Relaxed structures: amorphous Si81Al13B6 oxide

A learned potential made each cell by melting and quenching, and DFT then relaxed it at 0 K.

A cell of the glass, with its volume free (Al5BO65Si28), relaxed in r2SCAN+rVV10:
99
Lattice="11.134 0 0 0 11.134 0 0 0 11.134" pbc="T T T"
O 0.839 8.955 0.263
O 3.742 0.2 0.401
O 7.8 0.703 0.605
O 7.178 4.824 0.623
O 3.259 2.813 0.802
O 9.559 3.778 0.766
O 0.971 4.192 0.888
O 5.207 6.689 0.901
Si 4.158 7.887 1.219
Si 3.899 1.428 1.385
Si 10.701 4.573 1.613
O 5.491 1.605 1.654
O 10.386 6.175 1.68
Al 0.247 9.492 1.8
Si 6.931 0.926 1.932
O 9.748 8.843 1.972
O 2.977 7.25 2.132
O 4.93 8.958 2.164
Si 10.193 7.453 2.644
O 6.921 10.595 2.609
O 0.994 10.764 2.647
O 3.167 1.133 2.823
O 7.766 1.953 2.866
O 0.629 8.049 2.964
O 0.696 2.135 3.226
O 10.655 4.289 3.213
Si 6.105 9.356 3.161
Si 1.674 0.862 3.398
Si 2.132 7.582 3.453
O 7.032 8.079 3.477
O 9.392 7.106 4.007
B 7.288 2.115 4.135
Si 0.227 3.286 4.253
O 1.817 6.247 4.256
O 2.795 8.697 4.373
O 6.232 1.401 4.572
Si 7.903 7.324 4.594
O 5.45 9.844 4.593
O 7.912 3.013 4.924
O 1.797 0.842 5.039
O 7.225 5.904 4.964
O 1.462 3.9 5.112
Al 3.963 9.266 5.45
O 10.397 2.867 5.469
Si 2.139 5.304 5.499
Al 5.591 0.237 5.587
O 3.731 5.018 5.585
O 3.953 2.393 5.992
O 7.9 8.207 5.997
O 3.851 10.981 6.024
Si 8.953 3.06 6.137
Si 2.874 1.174 6.188
Si 7.124 5.154 6.405
Si 4.387 3.873 6.524
O 5.981 4.028 6.462
O 11.087 7.976 6.748
O 4.785 8.301 6.664
O 8.572 4.516 6.789
O 1.662 5.983 6.897
O 9.461 10.503 7.015
O 6.169 0.041 7.172
O 8.791 1.913 7.235
O 6.705 6.338 7.474
Si 7.357 7.814 7.483
O 2.42 8.522 7.469
O 2.293 1.43 7.634
Si 1.199 7.4 7.565
Al 10.008 8.991 7.621
Si 9.556 0.672 7.956
O 3.885 4.176 8.031
Si 3.922 8.242 8.023
O 8.805 7.56 8.299
O 11.025 1.151 8.404
O 6.769 8.992 8.399
Si 5.927 10.384 8.521
O 3.925 6.825 8.778
O 4.386 9.685 8.862
Si 1.395 1.176 8.974
O 10.676 9.425 9.139
Si 3.962 5.246 9.245
O 0.971 7.253 9.179
O 8.734 0.411 9.326
O 1.921 10.94 9.597
O 6.214 0.3 9.725
O 8.837 5.128 9.738
Si 8.737 6.754 9.8
O 5.412 5.114 9.938
O 1.528 2.466 9.981
Si 0.099 8.306 10.127
Si 7.596 1.089 10.204
O 7.712 2.727 10.159
O 2.786 4.828 10.27
O 7.251 7.051 10.397
Al 3.214 10.168 10.425
O 9.946 7.4 10.594
Si 8.329 4.049 10.885
Si 2.116 3.552 11.045
Si 6.229 5.941 11.059
O 3.58 8.595 11.056

A cell of the glass, with its volume free (Al4B2O65Si28), relaxed in r2SCAN+rVV10:
99
Lattice="11.3425 0 0 0 11.3425 0 0 0 11.3425" pbc="T T T"
O 3.139 2.064 0.114
Si 8.924 8.012 0.189
O 4.527 6.474 0.632
Si 11.101 1.572 0.901
O 7.568 7.326 0.925
O 4.82 3.894 1
Si 1.186 10.36 0.963
O 11.187 11.289 0.991
O 9.967 8.202 1.386
Si 2.537 1.524 1.522
O 8.465 4.493 1.451
O 2.44 11.254 1.476
O 9.776 2.169 1.626
O 1.051 2.146 1.68
Si 4.781 5.271 1.864
O 0.991 9.102 1.946
Al 7.791 6.048 2.266
Si 9.369 3.472 2.477
O 6.159 5.664 2.534
Si 11.076 8.324 2.598
O 3.466 2.054 2.687
O 10.612 4.359 2.945
O 3.575 5.311 2.899
O 0.145 6.836 3.046
O 8.948 6.321 3.472
O 8.417 3.05 3.706
Si 10.466 5.782 3.781
O 10.568 9.132 3.924
Si 3.845 1.983 4.244
O 5.156 1.058 4.324
Si 3.461 4.886 4.488
O 6.698 10.291 4.498
O 4.27 3.472 4.705
O 1.953 4.619 4.834
O 5.798 8.105 4.903
O 2.586 1.296 5.004
Si 6.275 0.344 5.215
B 6.651 9.125 5.225
Si 8.526 2.587 5.271
O 10.753 5.573 5.319
O 4.214 6.038 5.338
O 1.007 10.466 5.315
Si 11.061 9.475 5.448
O 7.511 1.343 5.477
O 10.032 2.13 5.623
Si 1.819 0.321 6.05
Si 5.378 6.932 5.97
Al 0.861 4.982 6.118
O 8.145 3.837 6.211
O 6.661 6.005 6.293
O 0.134 8.165 6.272
O 7.427 8.976 6.332
O 9.812 10.097 6.305
O 5.602 11.234 6.624
O 0.739 1.089 6.932
Si 10.977 2.265 6.963
O 0.36 3.655 7.092
O 1.686 6.226 7.062
O 2.979 11.113 7.057
Si 7.361 4.857 7.17
O 4.89 7.685 7.329
Si 8.642 9.478 7.251
Si 4.374 0.4 7.548
O 4.427 2.042 7.508
Si 0.643 7.309 7.554
O 6.233 4 7.944
O 9.044 8.182 8.11
O 10.02 1.922 8.229
O 8.33 5.577 8.265
O 10.837 6.403 8.301
O 8.181 10.543 8.375
Si 5.328 2.865 8.594
Si 9.344 6.743 8.734
O 1.076 8.41 8.672
Si 4.652 7.761 8.908
O 4.709 11.312 9.076
O 3.547 8.882 9.321
O 6.25 1.763 9.399
O 3.991 6.338 9.436
B 5.841 0.468 9.662
O 4.364 3.523 9.688
Si 9.768 1.98 9.8
O 5.979 7.933 9.821
Si 2.053 8.674 9.911
Si 8.141 10.707 9.989
O 8.869 3.258 10.152
O 9.068 0.621 10.345
O 9.257 6.861 10.398
O 6.613 11.002 10.438
O 11.131 2.057 10.698
O 6.692 5.247 10.752
O 8.628 9.402 10.812
O 1.489 9.897 10.785
Si 3.223 6.228 10.85
O 2.113 7.378 10.942
Al 8.047 4.353 11.071
Al 6.193 6.823 11.115
Si 3.76 3.509 11.158
O 2.683 4.755 11.186
